Relaxed crystal structures

Ag2In2GeS6 (Cc), relaxed in r2SCAN:
{"group": "Cc", "cell": {"a": 12.337, "b": 7.258, "c": 12.306, "beta": 109.53}, "sites": [["Ag", "4a", 0, 0.0881, 0], ["Ag", "4a", 0.1999, 0.2832, 0.6511], ["In", "4a", 0.0198, 0.4063, 0.3026], ["In", "4a", 0.3401, 0.065, 0.9992], ["Ge", "4a", 0.2725, 0.2352, 0.2438], ["S", "4a", 0.0089, 0.2618, 0.4822], ["S", "4a", 0.1985, 0.0061, 0.8017], ["S", "4a", 0.2006, 0.2575, 0.0547], ["S", "4a", 0.2212, 0.4844, 0.3184], ["S", "4a", 0.3936, 0.2243, 0.6151], ["S", "4a", 0.4611, 0.2403, 0.2966]]}

Mg2SnGeN4 (Pmn21), relaxed in r2SCAN:
{"group": "Pmn2_1", "cell": {"a": 6.535, "b": 5.854, "c": 5.331}, "sites": [["Mg", "4b", 0.249, 0.1657, 0], ["Sn", "2a", 0, 0.3459, 0.4962], ["Ge", "2a", 0, 0.6665, 0.9936], ["N", "2a", 0, 0.3631, 0.1066], ["N", "2a", 0, 0.6696, 0.6439], ["N", "4b", 0.2339, 0.8244, 0.107]]}

Na2Ge3P3 (C2/m), relaxed in r2SCAN:
{"group": "C2/m", "cell": {"a": 17.582, "b": 3.614, "c": 11.355, "beta": 92.97}, "sites": [["Na", "4i", 0.1533, 0, 0.0337], ["Na", "4i", 0.1673, 0, 0.3601], ["Ge", "4i", 0.0104, 0, 0.2068], ["Ge", "4i", 0.0435, 0, 0.5885], ["Ge", "4i", 0.3272, 0, 0.2374], ["P", "4i", 0.2525, 0, 0.8046], ["P", "4i", 0.3725, 0, 0.4375], ["P", "4i", 0.4359, 0, 0.1283]]}

SrGaGeH (P3m1), relaxed in r2SCAN:
{"group": "P3m1", "cell": {"a": 4.216, "c": 4.981}, "sites": [["Sr", "1a", 0, 0, 0], ["Ga", "1b", "1/3", "2/3", 0.4451], ["Ge", "1c", "2/3", "1/3", 0.5622], ["H", "1b", "1/3", "2/3", 0.0979]]}
